Relaxed surfaces of AgVCs2Te4 (Fddd)

Miller indices refer to the conventional cell with roughly a = 6.4 Å, b = 15.2 Å, c = 26.3 Å. A slab's termination, or an adsorbate's site, needn't be the most stable one. Unless it was free, the lattice is the bulk crystal's, which may come from another functional.

A (001) slab (2 Ag, 4 Cs, 8 Te and 2 V atoms), relaxed in r2SCAN+rVV10:
16
Lattice="6.3311 0 0 3.1656 7.4938 0 0 0 26.3948" pbc="T T F"
Cs 2.374 1.873 8.226
Te 5.352 4.163 8.417
Te 8.893 7.078 8.417
V 3.957 5.62 9.918
Ag 7.123 5.62 9.956
Te 2.574 4.137 11.432
Te 5.34 7.103 11.432
Cs 5.54 1.873 11.692
Cs 3.957 5.62 14.703
Te 4.157 0.39 14.962
Te 6.922 3.357 14.962
Ag 2.374 1.873 16.439
V 5.54 1.873 16.476
Te 0.604 0.416 17.978
Te 4.145 3.331 17.978
Cs 7.123 5.62 18.169

A (011) slab (4 Ag, 8 Cs, 16 Te and 4 V atoms), relaxed in r2SCAN+rVV10:
32
Lattice="6.3311 0 0 0 15.0502 0 0 0 27.6403" pbc="T T F"
Cs 0.51 2.476 8.349
Cs 2.656 10.001 8.349
Te 0.992 6.446 8.484
Te 2.174 13.971 8.484
Te 3.672 3.756 9.963
Te 5.825 11.281 9.963
Ag 5.485 5.803 10.447
Ag 4.012 13.328 10.447
V 2.308 5.798 10.522
V 0.857 13.323 10.522
Te 5.781 0.259 11.195
Te 3.716 7.785 11.195
Te 0.881 5.156 12.505
Te 2.284 12.681 12.505
Cs 2.464 1.629 12.961
Cs 0.702 9.154 12.961
Cs 3.867 5.959 14.679
Cs 5.629 13.484 14.679
Te 5.45 2.432 15.136
Te 4.047 9.957 15.136
Te 0.551 7.328 16.445
Te 2.615 14.853 16.445
V 4.023 1.789 17.118
V 5.474 9.314 17.118
Ag 0.847 1.784 17.194
Ag 2.319 9.309 17.194
Te 2.659 3.831 17.677
Te 0.506 11.356 17.677
Te 5.34 1.142 19.157
Te 4.157 8.667 19.157
Cs 5.822 5.112 19.291
Cs 3.675 12.637 19.291

A (012) slab (6 Ag, 12 Cs, 24 Te and 6 V atoms), relaxed in r2SCAN+rVV10 with the first 28 atoms held:
48
Lattice="6.3311 0 0 3.1656 19.874 0 0 0 32.8872" pbc="T T F"
Te 3.765 15.592 12.585
V 2.374 13.493 12.753
Ag 5.54 13.493 12.753
Te 3.765 11.394 12.92
Te 2.182 6.258 13.111
Cs 7.123 17.464 13.898
Cs 2.374 2.41 14.068
Te 7.314 13.616 14.854
Te 5.732 8.48 15.046
Ag 3.957 6.381 15.213
V 7.123 6.381 15.213
Te 5.732 4.282 15.38
Te 4.149 19.021 15.572
Cs 2.374 10.353 16.358
Cs 3.957 15.173 16.529
Te 2.182 6.504 17.315
Te 3.765 1.369 17.507
V 5.54 19.144 17.674
Ag 8.705 19.144 17.674
Te 6.931 17.045 17.841
Te 5.348 11.91 18.033
Cs 0.791 3.241 18.819
Cs 5.54 8.061 18.99
Te 4.149 19.267 19.776
Te 2.566 14.131 19.968
V 3.957 12.033 20.135
Ag 7.123 12.033 20.135
Te 2.566 9.934 20.302
Te 5.346 0.591 8.279
Cs 8.952 16.718 9.194
Te 2.549 2.742 10.167
V 3.976 0.669 10.338
Ag 0.809 0.6 10.379
Te 5.808 18.4 10.459
Te 7.351 13.4 10.645
Cs 5.609 4.438 11.439
Cs 6.966 9.706 11.731
Te 5.358 0.792 12.484
Te 4.138 4.859 20.403
Cs 5.696 15.819 21.157
Cs 3.887 1.213 21.448
Te 5.312 12.125 22.243
Te 6.854 7.125 22.428
V 5.521 4.982 22.549
Ag 2.356 5.051 22.508
Te 0.616 2.909 22.72
Cs 3.711 8.807 23.694
Te 4.151 5.06 24.608

A (013) slab (6 Ag, 12 Cs, 24 Te and 6 V atoms), relaxed in r2SCAN+rVV10:
48
Lattice="6.3311 0 0 0 25.9953 0 0 0 27.9863" pbc="T T F"
Te 1.011 12.533 8.232
Te 5.32 25.531 8.232
Te 2.551 2.019 9.684
Te 3.78 15.016 9.684
Cs 0.541 9.144 9.981
Cs 5.79 22.142 9.981
V 3.97 0.014 10.252
V 2.361 13.011 10.252
Ag 5.528 12.957 10.268
Ag 0.803 25.955 10.268
Cs 5.629 3.913 10.534
Cs 0.702 16.91 10.534
Te 3.702 10.946 10.828
Te 2.629 23.943 10.828
Te 2.117 6.108 11.907
Te 4.214 19.105 11.907
Te 5.367 0.537 12.315
Te 0.964 13.535 12.315
Cs 2.358 2.341 13.595
Te 5.675 8.555 13.579
Cs 3.973 15.338 13.595
Te 0.656 21.553 13.579
V 0.735 6.499 13.993
Ag 3.887 6.499 13.993
Ag 2.444 19.497 13.993
V 5.596 19.497 13.993
Te 5.675 4.442 14.408
Cs 2.358 10.657 14.391
Te 0.656 17.44 14.408
Cs 3.973 23.655 14.391
Te 5.367 12.461 15.671
Te 0.964 25.458 15.671
Te 2.117 6.89 16.079
Te 4.214 19.888 16.079
Te 3.702 2.052 17.158
Te 2.629 15.05 17.158
Cs 5.629 9.085 17.452
Cs 0.702 22.083 17.452
Ag 5.528 0.041 17.718
Ag 0.803 13.038 17.718
V 3.97 12.984 17.734
V 2.361 25.982 17.734
Cs 0.541 3.854 18.005
Cs 5.79 16.851 18.005
Te 2.551 10.979 18.302
Te 3.78 23.977 18.302
Te 1.011 0.464 19.755
Te 5.32 13.462 19.755
